Relaxed structures: TaMoFe4

Biaxial strain was applied to TaMoFe4 in the (0001) plane. Positive strain is tensile. The atoms and the rest of the lattice relaxed, so that the only stress is the imposed one.

TaMoFe4 (P-3m1), -1.2% biaxial strain in the (0001) plane, spin-polarized, relaxed in PBEsol (VASP) (doubtful):
{"group": "P-3m1", "cell": {"a": 4.6, "c": 7.766}, "sites": [["Fe", "1a", 0, 0, 0], ["Fe", "1b", 0, 0, 0.5], ["Fe", "6i", 0.1703, 0.3405, 0.7477], ["Mo", "2d", "1/3", "2/3", 0.4369], ["Ta", "2d", "1/3", "2/3", 0.0722]]}

TaMoFe4 (P-3m1), +1.2% biaxial strain in the (0001) plane, spin-polarized, relaxed in PBEsol (VASP) (doubtful):
{"group": "P-3m1", "cell": {"a": 4.712, "c": 7.627}, "sites": [["Fe", "1a", 0, 0, 0], ["Fe", "1b", 0, 0, 0.5], ["Fe", "6i", 0.1705, 0.3411, 0.7483], ["Mo", "2d", "1/3", "2/3", 0.4406], ["Ta", "2d", "1/3", "2/3", 0.0714]]}

TaMoFe4 (P-3m1), +2.4% biaxial strain in the (0001) plane, spin-polarized, relaxed in PBEsol (VASP) (doubtful):
{"group": "P-3m1", "cell": {"a": 4.768, "c": 7.566}, "sites": [["Fe", "1a", 0, 0, 0], ["Fe", "1b", 0, 0, 0.5], ["Fe", "6i", 0.1707, 0.3413, 0.7487], ["Mo", "2d", "1/3", "2/3", 0.4422], ["Ta", "2d", "1/3", "2/3", 0.0715]]}

TaMoFe4 (P-3m1), +2.4% biaxial strain in the (0001) plane, other dimensions held, spin-polarized, relaxed in PBEsol (VASP) (doubtful):
{"group": "P-3m1", "cell": {"a": 4.768, "c": 7.688}, "sites": [["Fe", "1a", 0, 0, 0], ["Fe", "1b", 0, 0, 0.5], ["Fe", "6i", 0.1702, 0.3403, 0.749], ["Mo", "2d", "1/3", "2/3", 0.4432], ["Ta", "2d", "1/3", "2/3", 0.0729]]}
